Relaxed surfaces of W2MoO9 (P-1)

Miller indices refer to the conventional cell with roughly a = 7.3 Å, b = 3.8 Å, c = 12.3 Å, alpha = 81.2°, beta = 82.6°, gamma = 90.0°. A slab's termination, or an adsorbate's site, needn't be the most stable one. Unless it was free, the lattice is the bulk crystal's, which may come from another functional.

A (001) slab (2 Mo, 18 O and 4 W atoms), relaxed in r2SCAN+U:
24
Lattice="3.7806 0 0 -0.0276 7.3266 0 0 0 27.7676" pbc="T T F"
O 3.717 4.737 7.325
O 1.853 3.52 8.783
Mo 0.092 3.978 8.811
O 3.687 2.203 9.986
O 0.014 5.206 10.06
O 3.733 7.305 11.609
W 3.582 1.795 11.7
O 1.8 1.838 11.926
O 1.928 5.503 11.991
W 0.148 5.474 12.213
O 3.758 3.646 12.296
O 3.692 1.503 13.832
O 0.061 5.823 13.936
O -0.005 3.681 15.471
W 3.605 1.853 15.555
O 1.825 1.824 15.777
O 1.953 5.489 15.842
W 0.171 5.532 16.068
O 0.02 0.021 16.158
O 3.739 2.121 17.708
O 0.066 5.124 17.781
Mo 3.661 3.349 18.956
O 1.9 3.807 18.985
O 0.036 2.59 20.443

A (20-1) slab (8 Mo, 72 O and 16 W atoms), relaxed in r2SCAN+U:
96
Lattice="3.7806 0 0 -0.1209 26.2792 0 0 0 30.0019" pbc="T T F"
O 1.816 9.411 7.066
O 1.816 4.608 7.889
O 3.673 22.82 8.153
O 1.817 7.129 8.806
W 1.822 9.355 8.753
O 3.706 9.081 9.009
O 1.811 11.133 9.198
Mo 1.818 5.46 9.325
O 3.708 5.078 9.81
W -0.094 23.201 9.79
O 3.738 1.78 9.87
O 3.632 25.183 9.952
O 1.763 23.402 10.12
O 3.663 12.642 10.244
W 1.711 12.535 10.649
O 3.677 16.83 10.635
O 3.64 21.595 10.697
O 1.819 3.724 10.812
O 1.812 8.943 10.939
W 0.055 0.409 10.969
O 1.865 0.404 11.213
O 1.809 6.327 11.334
Mo 3.703 3.571 11.413
O 1.796 14.117 11.445
O 1.731 11.495 12.029
O 3.618 19.093 12.031
Mo 3.658 17.368 12.215
O 3.731 2.075 12.338
W 1.816 7.809 12.272
O 1.701 21.039 12.476
O 3.697 7.859 12.602
O 1.775 16.917 12.626
O 3.703 4.655 12.677
W 3.499 21.275 12.651
O 3.593 25.743 12.779
O 3.559 22.992 13.03
O 3.669 15.317 13.152
Mo 1.777 14.955 13.614
O 1.79 9.419 13.695
O 3.664 11.394 13.98
O 1.774 13.247 14.025
O 1.806 6.642 14.094
W 1.803 11.111 14.166
O 3.635 20.566 14.312
O 1.667 24.52 14.265
W 3.476 24.791 14.308
O 3.69 17.864 14.44
O 1.796 1.98 14.86
O 1.781 15.62 15.142
O 3.547 26.016 15.562
W -0.02 19.088 15.694
O 1.789 19.36 15.737
O 3.602 23.314 15.69
W 1.774 6.49 15.836
O 1.771 10.958 15.908
O 1.803 4.353 15.977
O 3.693 6.207 16.022
O 1.787 8.181 16.307
Mo 1.8 2.645 16.388
O 3.688 2.284 16.849
O 3.678 20.888 16.971
O 3.644 18.136 17.223
O 3.655 12.946 17.325
O 1.802 0.684 17.376
O 3.661 9.742 17.4
W -0.043 22.605 17.351
O 1.755 22.841 17.526
W 1.761 9.791 17.73
O 3.627 15.525 17.664
Mo 3.699 0.232 17.787
O 1.846 6.105 17.973
O 3.618 24.786 17.971
O 1.781 3.483 18.557
Mo 3.655 14.029 18.589
O 1.768 11.273 18.668
O 1.712 17.196 18.789
W 3.522 17.191 19.033
O 1.765 8.658 19.063
O 1.758 13.876 19.19
O 3.597 22.285 19.305
O 3.681 0.77 19.367
W 1.866 5.066 19.353
O 3.694 4.958 19.758
O 1.693 20.478 19.881
O 3.619 15.821 20.132
O 3.605 18.696 20.05
O 3.65 12.522 20.192
W 3.55 20.678 20.212
Mo 1.759 12.14 20.677
O 1.766 6.467 20.804
O 3.652 8.519 20.993
W 1.755 8.246 21.249
O 1.76 10.472 21.195
O 3.564 21.059 21.848
O 1.761 12.992 22.113
O 1.761 8.189 22.936

A (20-1) slab (12 Mo, 108 O and 24 W atoms), relaxed in r2SCAN+U:
144
Lattice="3.7806 0 0 -0.1209 26.2792 0 0 0 36.7332" pbc="T T F"
O 1.817 9.566 7.106
O 1.825 4.763 7.753
O -0.102 22.712 8.129
O 1.819 7.246 8.764
W 1.827 9.491 8.794
O 3.707 9.217 9.036
Mo 1.822 5.562 9.22
O 1.812 11.27 9.256
O 3.703 1.746 9.651
O 3.714 5.151 9.692
W -0.084 23.154 9.75
O 3.612 25.137 9.801
O 1.759 23.358 10.084
O 3.655 12.798 10.288
O 1.826 3.754 10.64
W 1.69 12.669 10.698
O 3.63 21.57 10.708
W 3.625 0.4 10.771
O 3.669 16.822 10.791
O 1.816 9.004 10.938
O 1.808 0.391 11.019
Mo 3.722 3.591 11.24
O 1.826 6.362 11.26
O 1.793 14.221 11.548
O 3.713 2.068 12.117
O 1.71 11.591 12.056
O 3.615 19.116 12.12
W 1.867 7.815 12.24
Mo 3.654 17.397 12.357
O 3.719 4.636 12.533
O 3.709 7.891 12.547
O 1.695 21.034 12.501
O 3.584 25.731 12.6
W 3.491 21.274 12.661
O 1.769 16.97 12.782
O 3.561 23.002 12.985
O 3.663 15.381 13.311
O 1.793 9.478 13.67
Mo 1.771 15.018 13.764
O 1.792 6.758 14.039
O 3.659 11.444 13.975
W 1.82 11.157 14.139
O 1.768 13.301 14.101
O 1.672 24.541 14.134
W 3.492 24.823 14.15
O 1.814 2.019 14.391
O 3.625 20.633 14.357
O 3.677 17.954 14.589
O 1.776 15.641 15.309
O 3.559 26.089 15.354
O 1.783 4.399 15.59
O 3.594 23.415 15.649
W 1.69 6.584 15.803
W -0.029 19.228 15.799
O 1.776 19.484 15.837
Mo 1.804 2.685 15.925
O 3.657 6.299 15.924
O 1.754 11.029 15.901
O 1.742 8.278 16.279
O 3.699 2.337 16.395
O 1.808 0.785 17.049
O 3.654 21.064 16.993
W -0.082 22.785 17.333
O 3.613 9.869 17.371
O 3.632 18.345 17.388
Mo 3.702 0.412 17.519
O 1.732 23.002 17.528
W 1.654 9.927 17.661
O 3.637 13.632 17.677
O 1.814 5.998 17.767
O 3.606 24.984 17.835
O 1.828 3.358 18.06
O 1.721 11.35 18.673
O 3.603 16.003 18.898
O 1.736 8.709 18.966
O 3.693 1.076 19.056
W 1.895 4.781 19.072
Mo 3.628 14.296 19.215
O 1.697 17.985 19.205
O 3.577 22.642 19.346
O 3.717 4.839 19.363
W 3.51 18.202 19.4
O 1.741 13.923 19.684
O 3.555 19.923 19.74
O 3.631 12.371 20.339
O 1.807 6.43 20.454
O 1.795 3.678 20.832
O 3.673 8.409 20.809
Mo 1.745 12.023 20.809
W 1.859 8.123 20.93
O 1.653 21.503 20.897
W 3.457 21.759 20.934
O 1.766 10.309 21.143
O 3.615 17.572 21.084
O 3.65 14.898 21.379
O 1.652 25.346 21.424
O 3.532 23.033 22.144
O 1.735 12.689 22.343
O 3.584 20.353 22.377
O 1.781 1.407 22.632
W 1.729 3.551 22.594
W -0.064 16.164 22.583
O 1.756 16.446 22.599
O 1.757 7.95 22.695
O 3.671 3.264 22.758
Mo 1.658 25.969 22.969
O 1.757 5.229 23.063
O 3.546 25.605 23.423
O 3.648 17.985 23.748
O 1.659 24.016 23.951
O 3.625 15.256 24.133
W -0.063 19.712 24.073
O 3.621 6.817 24.186
O 3.611 10.071 24.2
O 1.734 19.953 24.232
Mo 3.555 23.59 24.376
W 1.683 6.892 24.494
O 3.617 12.639 24.616
O 3.594 21.871 24.613
O 1.839 3.116 24.678
O 1.756 0.486 25.185
O 1.723 8.346 25.473
Mo 3.608 11.116 25.493
O 1.742 14.317 25.714
O 1.733 5.704 25.795
O 3.54 24.165 25.942
W 1.859 2.038 26.035
W 3.704 14.307 25.962
O 3.579 19.417 26.026
O 1.723 10.953 26.094
O 3.675 1.909 26.445
O 1.67 17.628 26.649
O 3.597 15.85 26.932
O 3.615 9.557 27.041
W 3.512 17.833 26.984
O 3.627 12.962 27.082
O 1.737 3.437 27.477
Mo 1.727 9.145 27.514
O 3.623 5.491 27.698
W 1.722 5.216 27.939
O 1.73 7.462 27.97
O 3.531 18.275 28.605
O 1.724 9.944 28.98
O 1.732 5.141 29.627

A (100) slab (4 Mo, 36 O and 8 W atoms), relaxed in r2SCAN+U:
48
Lattice="3.7806 0 0 1.8161 12.1679 0 0 0 29.811" pbc="T T F"
O 1.837 9.94 7.06
O 1.85 5.575 8.672
W 1.841 10.287 8.713
O 1.829 12.12 8.716
O 3.726 10.099 9.024
O 1.844 8.168 9.251
O 1.851 1.657 9.364
W 3.667 1.648 9.783
Mo 1.85 6.591 9.996
O 3.771 3.374 10.166
O 3.741 6.306 10.531
O 1.829 10.299 10.95
O 3.691 0.961 11.371
O 1.857 4.942 11.513
O 1.832 7.803 11.906
Mo 3.746 4.705 12.057
W 1.835 9.458 12.49
O 3.713 9.597 12.797
O 3.741 3.157 12.879
O 1.845 1.306 13.275
O 3.75 5.756 13.352
W 3.761 1.061 13.518
O 1.795 11.483 13.469
O 1.814 8.938 14.564
O 3.727 1.393 15.247
W 1.78 9.271 16.293
O 1.782 11.017 16.342
O 1.791 4.576 16.459
O 3.696 9.026 16.536
O 1.8 7.174 16.932
O 1.829 0.735 17.014
W 3.707 0.874 17.321
Mo 1.796 5.627 17.754
O 3.71 2.529 17.905
O 3.684 5.389 18.298
O 1.85 9.37 18.44
O 3.713 0.033 18.861
O 1.801 4.025 19.28
O 1.77 6.958 19.645
Mo 3.691 3.74 19.815
W 1.874 8.684 20.029
O 3.69 8.675 20.447
O 3.698 2.164 20.56
O 1.815 0.233 20.787
W 3.7 0.045 21.098
O 3.692 4.757 21.139
O 1.748 10.38 21.095
O 3.705 0.392 22.751

A (102) slab (6 Mo, 54 O and 12 W atoms), relaxed in r2SCAN+U with the first 46 atoms held:
72
Lattice="3.7806 0 0 1.7608 17.8351 0 0 0 32.9084" pbc="T T F"
O 3.638 12.477 11.686
O 3.753 1.565 12.233
O 1.838 6.271 12.329
O 1.796 14.11 12.63
O 3.691 4.319 12.703
O 3.722 8.271 12.731
Mo 3.733 6.602 12.823
O 1.839 16.743 13.016
O 1.771 11.531 13.417
W 3.6 2.821 13.591
O 1.807 2.663 13.779
O 3.734 15.172 14.17
W 1.941 15.014 14.358
O 3.77 6.304 14.532
O 3.702 1.092 14.933
Mo 1.808 11.234 15.126
O 1.82 9.564 15.218
O 1.851 13.516 15.246
O 3.746 3.725 15.32
O 3.704 11.564 15.62
O 1.788 16.27 15.716
O 1.904 5.358 16.263
W 3.639 0.222 16.449
W 3.895 5.171 16.46
O 1.849 0.035 16.645
O 3.726 6.958 17.192
O 1.81 11.664 17.288
O 3.788 1.668 17.589
O 3.663 9.712 17.663
O 3.694 13.664 17.69
Mo 3.705 11.995 17.782
O 3.831 4.301 17.975
O 1.744 16.924 18.376
W 3.573 8.214 18.55
O 1.779 8.056 18.739
O 1.946 2.73 19.129
W 3.933 2.572 19.318
O 3.743 11.697 19.492
O 3.675 6.485 19.893
Mo 1.781 16.627 20.085
O 3.843 1.074 20.205
O 1.792 14.957 20.177
O 3.718 9.118 20.279
O 3.676 16.957 20.579
O 3.78 3.828 20.675
O 1.876 10.751 21.222
O 3.87 1.158 6.822
O 1.794 15.814 7.589
Mo 0.18 0 8.021
O 3.724 17.511 8.093
O 3.584 14.656 8.974
W 1.569 14.842 9.121
O 3.822 0.758 9.65
O 1.776 13.121 9.756
O 1.717 16.025 10.417
O 1.759 10.72 10.977
O 3.696 17.685 11.326
W 1.688 12.332 11.528
W 1.909 17.69 11.548
W 3.605 5.538 21.36
W 3.826 10.896 21.38
O 1.818 5.544 21.583
O 3.755 12.508 21.932
O 3.797 7.203 22.492
O 3.738 10.108 23.152
O 3.711 4.635 23.258
W 3.944 8.386 23.788
O 1.93 8.573 23.934
O 1.79 5.717 24.816
Mo 3.573 5.393 24.887
O 3.72 7.414 25.32
O 3.663 4.235 26.086
